Relaxed crystal structures

ZrFe6Ge6 (P6/mmm), relaxed in r2SCAN:
{"group": "P6/mmm", "cell": {"a": 5.071, "c": 8.114}, "sites": [["Zr", "1a", 0, 0, 0], ["Fe", "6i", 0.5, 0, 0.2504], ["Ge", "2c", "1/3", "2/3", 0], ["Ge", "2d", "1/3", "2/3", 0.5], ["Ge", "2e", 0, 0, 0.339]]}

ZrFe6Sn6 (P6/mmm), relaxed in r2SCAN:
{"group": "P6/mmm", "cell": {"a": 5.361, "c": 8.937}, "sites": [["Zr", "1a", 0, 0, 0], ["Fe", "6i", 0.5, 0, 0.2478], ["Sn", "2c", "1/3", "2/3", 0], ["Sn", "2d", "1/3", "2/3", 0.5], ["Sn", "2e", 0, 0, 0.328]]}

YFe6Sn4Ge2 (P6/mmm), relaxed in r2SCAN:
{"group": "P6/mmm", "cell": {"a": 5.309, "c": 8.774}, "sites": [["Y", "1a", 0, 0, 0], ["Fe", "6i", 0.5, 0, 0.2306], ["Ge", "2c", "1/3", "2/3", 0], ["Sn", "2d", "1/3", "2/3", 0.5], ["Sn", "2e", 0, 0, 0.3369]]}

YNb4Fe8 (P6/mmm), relaxed in r2SCAN:
{"group": "P6/mmm", "cell": {"a": 4.972, "c": 8.969}, "sites": [["Y", "1a", 0, 0, 0], ["Fe", "6i", 0.5, 0, 0.2298], ["Fe", "2c", "1/3", "2/3", 0], ["Nb", "2d", "1/3", "2/3", 0.5], ["Nb", "2e", 0, 0, 0.3538]]}

YNb2Mo2Fe8 (P6/mmm), relaxed in r2SCAN:
{"group": "P6/mmm", "cell": {"a": 4.943, "c": 8.854}, "sites": [["Y", "1a", 0, 0, 0], ["Fe", "6i", 0.5, 0, 0.2317], ["Fe", "2c", "1/3", "2/3", 0], ["Nb", "2d", "1/3", "2/3", 0.5], ["Mo", "2e", 0, 0, 0.3661]]}

YNb2V2Fe8 (P6/mmm), relaxed in r2SCAN:
{"group": "P6/mmm", "cell": {"a": 4.914, "c": 8.843}, "sites": [["Y", "1a", 0, 0, 0], ["Fe", "6i", 0.5, 0, 0.2327], ["Fe", "2c", "1/3", "2/3", 0], ["Nb", "2d", "1/3", "2/3", 0.5], ["V", "2e", 0, 0, 0.358]]}

MgFe6Ge6 (P6/mmm), relaxed in r2SCAN:
{"group": "P6/mmm", "cell": {"a": 5.065, "c": 8.099}, "sites": [["Mg", "1a", 0, 0, 0], ["Fe", "6i", 0.5, 0, 0.2489], ["Ge", "2c", "1/3", "2/3", 0], ["Ge", "2d", "1/3", "2/3", 0.5], ["Ge", "2e", 0, 0, 0.3407]]}

YTa4Fe8 (P6/mmm), relaxed in r2SCAN:
{"group": "P6/mmm", "cell": {"a": 4.943, "c": 8.959}, "sites": [["Y", "1a", 0, 0, 0], ["Fe", "6i", 0.5, 0, 0.2304], ["Fe", "2c", "1/3", "2/3", 0], ["Ta", "2d", "1/3", "2/3", 0.5], ["Ta", "2e", 0, 0, 0.3519]]}

YZr2Nb2Fe8 (P6/mmm), relaxed in r2SCAN:
{"group": "P6/mmm", "cell": {"a": 5.013, "c": 9.217}, "sites": [["Y", "1a", 0, 0, 0], ["Fe", "6i", 0.5, 0, 0.2221], ["Fe", "2c", "1/3", "2/3", 0], ["Zr", "2d", "1/3", "2/3", 0.5], ["Nb", "2e", 0, 0, 0.3507]]}

YNb4Fe6Be2 (P6/mmm), relaxed in r2SCAN:
{"group": "P6/mmm", "cell": {"a": 4.922, "c": 8.735}, "sites": [["Y", "1a", 0, 0, 0], ["Fe", "6i", 0.5, 0, 0.2189], ["Be", "2c", "1/3", "2/3", 0], ["Nb", "2d", "1/3", "2/3", 0.5], ["Nb", "2e", 0, 0, 0.3532]]}

CaNb4Fe8 (P6/mmm), relaxed in r2SCAN:
{"group": "P6/mmm", "cell": {"a": 4.972, "c": 8.986}, "sites": [["Ca", "1a", 0, 0, 0], ["Fe", "6i", 0.5, 0, 0.231], ["Fe", "2c", "1/3", "2/3", 0], ["Nb", "2d", "1/3", "2/3", 0.5], ["Nb", "2e", 0, 0, 0.3524]]}

YNb4Mn2Fe6 (P6/mmm), relaxed in r2SCAN:
{"group": "P6/mmm", "cell": {"a": 4.97, "c": 9.099}, "sites": [["Y", "1a", 0, 0, 0], ["Fe", "6i", 0.5, 0, 0.2347], ["Mn", "2c", "1/3", "2/3", 0], ["Nb", "2d", "1/3", "2/3", 0.5], ["Nb", "2e", 0, 0, 0.3534]]}
